Relaxed surfaces of Bi3AlSb2O11 (Pc)

Miller indices refer to the conventional cell with roughly a = 9.5 Å, b = 9.6 Å, c = 13.5 Å, beta = 134.7°. A slab's termination, or an adsorbate's site, needn't be the most stable one. Unless it was free, the lattice is the bulk crystal's, which may come from another functional.

A (010) slab (8 Al, 24 Bi, 88 O and 16 Sb atoms), relaxed in r2SCAN:
136
Lattice="9.4328 0 0 0.0271 9.4751 0 0 0 34.2258" pbc="T T F"
O 6.906 3.942 7.212
Bi 4.331 4.504 7.783
O 2.565 5.761 7.957
O 9.025 2.524 8.378
Sb 7.077 2.623 8.537
O 5.124 2.408 8.596
Bi 7.966 5.848 8.615
O 5.811 6.151 8.589
O 2.543 2.554 8.703
O 7.76 8.058 8.68
Bi 5.364 8.302 8.886
Sb 0.964 2.486 9.785
O 0.935 0.485 9.893
O 3.884 4.467 9.923
Sb 2.349 5.827 9.861
O 3.57 7.434 9.915
O 7.154 1.204 9.953
Al 3.842 2.36 10.011
O 7.072 3.875 10.04
O 0.845 4.528 9.992
O 1.094 7.419 9.96
O 3.783 0.472 10.13
Al 2.344 8.815 10.23
Bi 8.591 8.567 10.554
O 8.008 6.277 10.785
O 6.04 8.194 10.882
O 2.311 2.406 11.298
O 9.085 2.546 11.418
O 5.095 2.386 11.48
Sb 7.082 2.525 11.521
Bi 6.035 6.126 11.649
O 2.35 5.793 11.912
O 2.414 8.787 12.065
Bi 4.67 0.194 12.232
Bi 9.426 4.942 12.435
O 7.115 0.963 12.709
O 7.123 4.032 12.759
Bi 1.27 1.416 13.105
O 0.368 7.132 13.265
Sb 2.337 7.236 13.258
O 4.365 7.235 13.266
O 7.043 7.099 13.386
O 1.395 3.528 13.686
Bi 3.9 3.665 13.707
O 3.347 1.527 13.77
O 5.812 2.562 14.644
O 8.565 5.193 14.634
Sb 7.083 1.02 14.709
Al 7.087 4.022 14.741
O 2.414 5.906 14.75
Al 8.583 7.115 14.695
O 5.62 9.183 14.723
O 8.35 2.571 14.771
O 5.592 5.178 14.761
Sb 5.659 7.167 14.822
O 2.405 8.523 14.778
O 8.516 9.122 14.808
O 1.292 1.502 15.64
O 3.294 3.425 15.76
Bi 0.761 3.65 15.752
O 7.203 7.098 16.016
Bi 3.338 1.262 16.159
O 0.366 7.25 16.18
Sb 2.353 7.213 16.268
O 4.368 7.201 16.32
O 7.071 0.963 16.719
O 7.008 3.983 16.705
Bi 9.377 9.387 16.938
Bi 4.648 4.65 17.288
O 2.369 5.7 17.507
O 2.305 8.721 17.521
O 9.071 2.464 17.905
O 5.069 2.512 18.046
Sb 7.056 2.476 17.958
Bi 8.068 5.999 18.066
O 2.473 2.361 18.21
O 8.024 8.162 18.466
Bi 5.491 8.388 18.474
O 6.022 6.24 18.586
Sb 0.929 2.43 19.404
O 7.108 3.785 19.447
O 3.786 4.384 19.418
O 0.863 0.441 19.465
O 7.117 1.168 19.476
Al 3.853 2.377 19.531
O 0.891 4.446 19.503
Sb 2.381 5.757 19.517
O 3.647 7.308 19.455
Al 2.384 8.759 19.485
O 3.836 0.455 19.592
O 1.11 7.3 19.582
O 8.077 6.265 20.456
O 6.125 8.266 20.54
Bi 8.63 8.403 20.519
O 2.313 2.362 20.839
O 5.071 2.395 20.96
Sb 7.04 2.498 20.967
O 9.067 2.497 20.96
Bi 5.999 6.153 21.121
O 2.412 5.701 21.517
O 2.42 8.77 21.467
Bi 4.697 0.204 21.791
Bi 9.4 4.931 21.994
O 7.117 4.049 22.161
O 7.053 1.056 22.314
Bi 1.305 1.388 22.577
O 0.392 7.123 22.746
Sb 2.379 7.262 22.705
O 4.382 7.284 22.808
O 7.041 7.143 22.928
O 1.31 3.457 23.344
O 3.278 1.54 23.441
Bi 3.861 3.83 23.671
Al 7.047 4.078 23.996
O 8.513 5.21 24.095
Al 8.571 7.097 24.214
O 2.369 8.612 24.185
O 5.575 9.266 24.234
O 5.797 2.681 24.266
O 8.273 2.697 24.31
O 5.665 5.223 24.333
O 2.452 5.942 24.273
O 8.614 9.205 24.303
Sb 7.052 1.09 24.365
Sb 5.693 7.224 24.44
Bi 0.634 3.565 25.339
O 3.03 3.32 25.546
O 7.272 7.292 25.523
Bi 3.236 1.11 25.611
O 1.081 1.413 25.636
O 0.422 7.146 25.63
Sb 2.375 7.361 25.688
O 4.322 7.262 25.848
O 7.268 1.024 26.268
Bi 9.061 9.242 26.442
O 2.203 8.68 27.014

A (010) slab (8 Al, 24 Bi, 88 O and 16 Sb atoms), relaxed in r2SCAN with the first 80 atoms held:
136
Lattice="9.4328 0 0 0.0271 9.4751 0 0 0 34.2258" pbc="T T F"
O 5.052 2.429 11.497
Sb 7.036 2.507 11.504
O 9.057 2.525 11.485
O 2.385 5.714 12.003
O 2.425 8.753 11.977
Bi 4.591 0.157 12.235
Bi 9.321 4.895 12.501
O 7.088 0.976 12.733
O 7.127 4.015 12.759
O 0.35 7.166 13.239
Sb 2.333 7.245 13.232
Bi 1.251 1.315 13.346
O 4.354 7.262 13.251
O 7.094 7.137 13.433
O 1.39 3.468 13.737
Bi 3.849 3.641 13.681
O 3.341 1.509 13.81
Sb 7.055 1.036 14.723
O 5.793 2.579 14.67
Al 7.06 4.025 14.749
O 8.556 5.203 14.658
O 2.373 5.933 14.745
Al 8.555 7.165 14.688
O 2.353 8.552 14.736
O 5.607 9.193 14.747
O 8.34 2.582 14.797
O 5.58 5.187 14.775
Sb 5.665 7.173 14.775
O 8.521 9.166 14.822
O 1.3 1.513 15.665
O 3.277 3.449 15.773
Bi 0.757 3.68 15.788
O 7.187 7.113 16.046
Sb 2.336 7.247 16.245
O 0.343 7.278 16.182
Bi 3.361 1.317 16.282
O 4.351 7.215 16.283
O 7.053 0.991 16.739
O 7 4.012 16.72
Bi 9.352 9.426 16.998
Bi 4.622 4.689 17.228
O 2.35 5.728 17.486
O 2.297 8.749 17.506
O 9.054 2.477 17.943
Bi 8.091 6.055 17.944
O 5.045 2.541 18.044
Sb 7.039 2.51 17.981
O 2.457 2.376 18.179
Bi 5.487 8.417 18.438
O 8.007 8.186 18.453
O 6.03 6.25 18.561
O 3.791 4.428 19.403
O 3.637 7.319 19.428
O 0.851 0.449 19.45
O 7.075 1.196 19.481
Sb 0.935 2.435 19.451
Al 3.826 2.428 19.538
O 7.056 3.815 19.49
O 0.878 4.456 19.479
Sb 2.352 5.773 19.503
Al 2.357 8.763 19.477
O 3.826 0.466 19.568
O 1.09 7.316 19.555
O 8.071 6.246 20.415
O 6.12 8.205 20.489
Bi 8.579 8.378 20.545
O 2.364 2.4 20.793
Bi 5.981 6.052 20.88
O 5.052 2.429 20.987
Sb 7.036 2.507 20.994
O 9.057 2.525 20.975
O 2.385 5.714 21.493
O 2.425 8.753 21.467
Bi 4.591 0.157 21.725
Bi 9.321 4.895 21.991
O 7.088 0.976 22.223
O 7.127 4.015 22.249
O 0.35 7.166 22.729
Sb 2.333 7.245 22.722
O 4.354 7.262 22.741
O 6.82 3.932 7.307
O 6.676 0.77 7.411
Bi 4.771 4.535 7.872
Sb 7.067 2.322 8.408
O 9.015 2.53 8.421
O 2.453 2.501 8.742
O 5.058 2.631 8.737
Bi 5.816 8.643 8.684
Bi 8.082 5.597 8.778
O 7.875 7.959 8.822
O 5.964 6.022 8.924
O 3.366 7.345 9.513
Sb 0.911 2.399 9.846
O 0.879 0.401 9.898
O 0.831 4.561 9.882
O 3.754 4.59 9.875
O 7.08 1.119 10.048
Al 3.751 2.32 10.024
O 7.138 3.752 9.96
O 3.791 0.437 10.084
Sb 2.286 5.831 10.073
O 1.002 7.347 10.087
Al 2.343 8.791 10.116
Bi 8.589 8.51 10.741
O 8.016 6.192 10.902
O 6.002 8.21 10.88
O 2.295 2.393 11.314
Bi 5.943 6.15 11.42
Bi 1.213 1.412 22.806
O 7.025 7.131 22.912
O 3.286 1.454 23.324
O 1.272 3.472 23.346
Bi 3.859 3.773 23.485
O 5.705 2.61 24.139
Al 7.046 4.054 24.109
O 8.521 5.175 24.142
Sb 6.989 1.093 24.153
O 2.377 5.856 24.178
Al 8.48 7.058 24.201
O 5.609 5.138 24.328
O 2.436 8.49 24.266
O 5.561 9.298 24.344
Sb 5.641 7.137 24.38
O 8.484 9.327 24.35
O 8.069 2.607 24.713
O 1.234 1.285 25.302
Bi 3.352 0.859 25.448
O 3.145 3.222 25.404
Bi 1.086 3.905 25.542
O 7.183 7.238 25.484
O 0.355 7.368 25.489
Sb 2.364 7.06 25.818
O 4.312 7.268 25.805
Bi 0.068 9.273 26.354
O 1.973 5.507 26.815
O 2.117 8.67 26.919

A (001) slab (8 Al, 24 Bi, 88 O and 16 Sb atoms), relaxed in r2SCAN with the first 73 atoms held:
136
Lattice="9.4328 0 0 0 9.4899 0 0 0 33.0073" pbc="T T F"
O 0.85 2.366 11.537
O 3.764 2.291 11.565
O 7.1 5.136 11.978
Al 7.033 7.126 11.968
O 6.972 9.097 11.981
O 7.029 2.377 12.178
Bi 0.73 8.165 12.313
Bi 3.822 6.058 12.352
O 1.363 6.114 12.525
O 3.25 8.15 12.544
O 5.766 7.047 13.414
O 8.313 7.174 13.411
O 9.027 0.83 13.515
O 5.018 0.931 13.452
Sb 7.012 0.868 13.483
Sb 7.009 3.881 13.485
O 9.03 3.862 13.468
O 2.43 1.067 13.617
Sb 0.908 2.338 13.557
Al 3.798 2.425 13.565
O 2.337 3.68 13.593
O 5.025 3.874 13.564
O 3.314 6.187 14.484
O 1.273 8.042 14.48
Bi 1.224 5.722 14.678
Bi 3.334 8.659 14.675
O 7.048 2.368 14.797
O 7.061 5.11 15.017
Sb 7.028 7.1 14.957
O 7.026 9.116 15.002
O 0.823 2.337 15.543
O 3.798 2.455 15.527
Bi 4.564 4.612 15.835
Bi 9.297 9.375 16.042
O 5.553 7.124 16.275
O 8.466 7.199 16.302
O 2.242 0.393 16.719
Al 2.303 2.364 16.705
O 2.37 4.354 16.715
O 2.299 7.113 16.915
Bi 5.433 1.325 17.051
Bi 8.525 3.432 17.09
O 7.953 1.34 17.281
O 6.065 3.376 17.263
O 3.583 2.316 18.148
O 1.036 2.443 18.152
Sb 2.279 5.609 18.223
O 4.3 5.628 18.206
O 0.288 8.559 18.189
Sb 2.282 8.622 18.22
O 0.295 5.616 18.301
O 7.04 5.81 18.33
Al 8.501 7.065 18.302
Sb 5.61 7.152 18.295
O 4.297 8.66 18.253
O 7.133 8.423 18.355
O 5.976 1.448 19.217
O 8.016 3.303 19.221
Bi 8.037 0.831 19.413
Bi 5.926 3.767 19.415
O 2.318 7.122 19.535
O 2.296 0.374 19.739
Sb 2.298 2.39 19.694
O 2.331 4.38 19.754
O 8.501 7.035 20.264
O 5.526 7.152 20.281
Bi 9.267 4.878 20.573
Bi 4.567 0.115 20.779
O 3.737 2.291 21.04
O 0.823 2.366 21.012
Al 7.005 7.126 21.443
O 7.073 5.136 21.453
O 6.945 9.097 21.456
O 2.393 0.668 7.18
O 2.136 4.099 7.192
O 2.248 7.125 7.218
Bi 6.012 0.94 7.537
O 8.077 1.511 7.596
Al 2.302 2.383 7.615
O 6.035 3.254 7.64
Bi 8.091 3.946 7.59
O 7.134 5.922 8.433
Sb 2.259 5.596 8.477
O 4.344 5.583 8.531
O 7.042 8.366 8.479
O 4.371 8.578 8.463
Sb 2.26 8.666 8.467
O 0.232 5.722 8.682
O 0.262 8.637 8.687
O 3.651 2.475 8.819
Sb 5.562 7.068 8.827
O 0.969 2.296 8.856
Al 8.561 7.217 8.915
Bi 8.617 1.124 9.612
O 6.066 1.322 9.606
O 7.973 3.441 9.618
Bi 5.572 3.444 9.745
O 2.382 7.133 9.808
O 2.413 0.366 10.131
O 2.264 4.409 10.151
Sb 2.334 2.402 10.308
O 8.432 7.039 10.726
O 5.586 7.143 10.748
Bi 9.235 4.877 11.073
Bi 4.656 0.065 11.318
O 6.889 2.414 21.619
Bi 3.898 6.075 22.009
Bi 0.665 8.133 22.058
O 1.314 6.055 22.186
O 3.299 8.114 22.334
O 8.942 0.767 22.562
O 5.751 7.02 22.791
Sb 7.004 0.905 22.943
O 8.238 7.15 22.891
O 4.986 0.835 22.973
O 2.442 1.055 22.979
Sb 0.811 2.148 23.037
Al 3.73 2.422 23.044
O 8.999 3.834 22.955
O 4.961 3.937 23.023
Sb 6.986 3.899 22.97
O 2.146 3.596 23.161
Bi 1.156 5.327 24.131
O 7.003 2.396 24.213
O 3.282 5.825 24.193
O 1.184 8.174 24.259
Bi 3.56 8.903 24.31
O 6.827 5.13 24.506
Sb 6.89 7.166 24.456
O 7.335 9.209 24.463
O 0.46 1.707 24.876
O 3.881 2.511 24.871
Bi 4.613 4.375 25.247
O 5.239 7.597 25.32
Bi 9.283 9.188 25.613
O 8.307 7.182 25.741

A (10-1) slab (8 Al, 24 Bi, 88 O and 16 Sb atoms), relaxed in r2SCAN with the first 73 atoms held:
136
Lattice="9.4752 0 0 0 9.4899 0 0 0 32.833" pbc="T T F"
Al 2.285 2.425 11.434
O 4.247 2.455 11.44
Bi 1.073 6.058 11.454
O 6.925 5.628 11.949
O 6.972 8.66 11.946
Bi 0.022 0.115 12.224
Bi 4.554 4.612 12.206
O 2.169 0.931 12.654
O 2.281 3.874 12.661
Bi 5.766 1.325 13.079
O 4.99 7.124 13.197
O 8.996 7.152 13.181
Sb 7.01 7.152 13.26
O 2.129 7.047 13.401
O 7.932 1.448 13.628
Bi 8.13 3.767 13.579
O 5.977 3.376 13.712
Sb 2.194 0.868 14.647
Sb 2.197 3.881 14.645
O 0.693 9.097 14.604
O 0.889 2.377 14.661
O 3.508 2.368 14.687
O 0.689 5.136 14.732
O 3.728 5.11 14.701
O 7.042 5.81 14.689
Al 0.679 7.126 14.664
Sb 3.668 7.1 14.667
O 3.713 9.116 14.666
O 7.066 8.423 14.782
O 5.99 1.34 15.599
Bi 8.121 0.831 15.689
O 7.93 3.303 15.668
O 2.118 7.174 15.948
O 5.009 7.199 16.11
Bi 5.797 3.432 16.17
O 8.971 7.035 16.156
Al 7.01 7.065 16.15
O 2.221 0.83 16.663
O 2.174 3.862 16.665
Bi 9.278 4.878 16.922
Bi 4.746 9.375 16.94
O 7.005 5.616 17.377
O 6.893 8.559 17.37
Bi 1.015 8.165 17.795
O 4.245 2.337 17.897
O 0.239 2.366 17.913
Sb 2.259 2.338 17.976
O 6.853 2.443 18.117
Bi 3.379 5.722 18.295
O 3.181 8.042 18.344
O 1.226 6.114 18.428
O 5.417 0.393 19.32
O 8.437 0.374 19.382
Al 5.403 2.364 19.38
Sb 8.392 2.39 19.384
O 2.291 3.68 19.406
O 5.413 4.354 19.448
O 8.452 4.38 19.417
Sb 6.921 5.609 19.361
O 5.613 7.113 19.377
O 8.232 7.122 19.404
Sb 6.918 8.622 19.364
O 2.315 1.067 19.498
O 1.239 8.15 20.316
O 3.179 6.187 20.385
Bi 3.37 8.659 20.406
O 6.842 2.316 20.664
O 0.258 2.291 20.826
Al 2.258 2.425 20.867
O 4.22 2.455 20.872
Bi 1.046 6.058 20.887
O 6.898 5.628 21.381
O 6.945 8.66 21.379
O 2.19 0.822 7.302
O 2.278 3.939 7.302
Bi 4.791 0.195 7.757
Bi 9.282 4.792 7.77
O 7.241 5.523 8.028
O 6.766 8.793 7.992
Sb 2.27 2.376 8.426
O 4.272 2.23 8.535
O 0.216 2.629 8.481
Bi 3.263 5.377 8.732
Bi 1.237 8.823 8.736
O 6.915 2.416 8.814
O 1.207 6.094 8.862
O 3.351 8.253 8.855
Sb 6.944 5.633 9.914
Sb 6.989 8.655 9.884
O 5.409 0.41 9.963
O 8.566 0.385 9.998
O 2.091 1.101 9.961
Al 5.471 2.434 9.968
Sb 8.399 2.411 10.006
O 2.396 3.69 9.962
O 8.565 4.432 10.029
O 5.631 7.164 10.017
O 8.257 7.154 10.03
O 5.426 4.372 10.06
O 3.195 6.146 10.892
O 1.403 8.151 10.902
Bi 3.708 8.287 11.04
O 6.875 2.342 11.334
O 0.275 2.339 11.436
Bi 4.553 4.638 21.634
Bi 9.44 0.107 21.675
O 2.156 0.989 22.104
O 2.239 3.835 22.123
Bi 5.837 1.274 22.518
Sb 6.967 7.137 22.622
O 4.947 7.019 22.717
O 8.947 7.18 22.678
O 2.104 6.931 22.937
O 7.955 1.373 23.117
O 5.868 3.36 23.227
Bi 8.219 3.928 23.427
Sb 2.221 0.828 24.026
Sb 2.085 3.946 24.039
O 7.025 5.725 24.057
O 6.859 8.459 24.095
O 3.709 9.136 24.121
O 0.686 9.157 24.127
O 0.903 2.368 24.319
O 3.663 5.006 24.335
Sb 3.666 7.104 24.335
O 0.591 5.099 24.354
Al 0.619 7.13 24.426
O 3.368 2.406 24.48
O 5.89 1.257 25.028
Bi 7.969 0.683 25.123
O 7.732 3.219 25.32
Al 6.944 7.053 25.297
Bi 5.563 3.282 25.364
O 2.136 7.186 25.479
O 5.187 6.976 25.621
O 8.646 7.302 25.598

A (011) slab (8 Al, 24 Bi, 88 O and 16 Sb atoms), relaxed in r2SCAN with the first 56 atoms held:
136
Lattice="9.4328 0 0 0.0271 13.4103 0 0 0 27.6376" pbc="T T F"
Bi 8.064 4.887 11.404
Bi 4.591 10.09 11.544
Bi 1.251 11.694 11.51
O 5.766 0.114 11.551
O 8.313 0.207 11.639
Bi 0.73 1.683 11.562
O 3.61 6.831 11.558
Bi 8.552 8.369 11.598
O 3.25 1.509 11.715
O 6.003 5.462 11.702
O 1.063 6.919 11.65
O 6.093 8.207 11.681
O 3.341 12.16 11.701
Bi 4.595 3.415 11.865
O 6.972 2.577 11.985
O 2.398 9.286 11.984
Sb 2.325 5.791 12.705
Sb 7.055 12.472 12.68
O 1.273 0.065 13.008
O 8.043 6.771 13.015
Bi 5.954 6.963 13.481
Bi 3.334 0.363 13.582
O 0.85 4.843 13.621
O 3.764 4.77 13.587
O 5.58 11.558 13.63
O 8.494 11.591 13.702
Sb 7.012 2.408 13.939
O 9.027 2.359 13.935
Sb 2.306 9.109 13.938
O 4.327 9.135 13.939
O 5.018 2.475 13.962
O 0.322 9.059 13.998
O 7.026 0.456 14.137
O 7.029 4.398 14.082
O 2.326 11.097 14.075
O 2.43 2.454 14.174
O 2.358 7.157 14.153
O 7.067 9.175 14.156
Sb 0.908 3.396 15.031
Al 8.528 10.083 15.023
Al 3.798 3.452 15.097
Bi 9.294 6.931 15.085
Sb 5.638 10.15 15.079
Bi 9.324 13.315 15.055
O 7.048 2.541 15.929
O 7.1 6.492 15.889
O 2.345 9.253 15.935
O 2.27 13.196 15.893
O 2.337 4.32 16.003
O 9.03 4.538 16.044
O 7.16 11.007 16.02
O 0.315 11.22 15.998
O 5.025 4.478 16.12
Sb 7.009 4.539 16.07
Sb 2.309 11.243 16.065
O 4.324 11.247 16.115
O 4.363 2.428 7.227
O 7.184 2.989 7.306
O 2.337 4.32 7.305
O 7.372 7.171 7.296
O 5.17 8.951 7.327
O 9.172 9.091 7.31
O 7.107 10.976 7.301
O 2.2 0.505 7.365
O 0.362 2.396 7.445
Sb 2.391 2.375 7.434
Sb 7.068 9.031 7.432
O 2.544 9.788 7.369
Bi 0.02 0.321 8.294
Bi 9.343 6.816 8.335
Sb 5.663 3.292 8.407
Al 4.031 9.808 8.37
Al 8.557 3.311 8.494
Sb 1.011 10.082 8.455
O 0.297 4.564 9.187
O 4.413 4.595 9.242
O 2.306 6.525 9.193
O 9.087 11.311 9.2
O 7.117 13.214 9.173
Sb 2.328 4.628 9.285
O 5.016 11.105 9.281
Sb 7.023 11.315 9.277
O 2.423 2.631 9.367
O 7.163 4.283 9.401
O 7.167 9.294 9.364
O 2.235 11.065 9.584
O 8.519 1.91 9.672
O 0.868 8.579 9.685
O 5.584 1.975 9.799
O 3.799 8.728 9.812
Bi 3.889 0.128 10.106
Bi 5.394 6.873 10.066
O 1.272 0.142 10.16
O 8.105 6.783 10.157
Al 7.055 1.115 10.572
Al 2.339 7.827 10.59
O 2.364 4.399 11.257
O 7.054 11.078 11.257
O 0.796 1.991 16.41
O 8.545 8.662 16.352
O 3.789 2.09 16.506
Bi 5.77 0.124 16.633
Bi 3.49 6.667 16.588
O 5.548 8.796 16.56
O 7.94 0.047 16.989
O 1.365 6.757 16.993
Al 2.237 1.331 17.385
Al 7.168 8.029 17.418
O 6.994 4.302 17.986
O 2.435 10.996 17.975
Bi 4.424 3.257 18.225
O 0.96 0.279 18.398
O 5.997 1.372 18.387
O 3.535 5.356 18.371
O 8.412 6.986 18.441
O 3.365 8.065 18.356
Bi 4.914 9.94 18.361
Bi 8.26 11.416 18.414
O 5.805 12.052 18.35
O 3.436 0.258 18.537
Bi 1.066 4.732 18.516
O 5.932 6.968 18.531
Bi 8.38 1.378 18.607
O 2.33 2.784 18.646
Bi 1.027 8.113 18.602
O 7.023 9.479 18.655
Sb 2.115 12.342 19.339
Sb 7.271 5.644 19.358
O 1.632 6.476 19.808
O 7.742 13.153 19.774
Bi 4.106 6.67 19.933
Bi 5.288 13.362 19.945
O 8.765 4.673 20.024
O 0.614 11.38 19.969
O 5.832 5.243 20.533
O 3.575 11.887 20.485
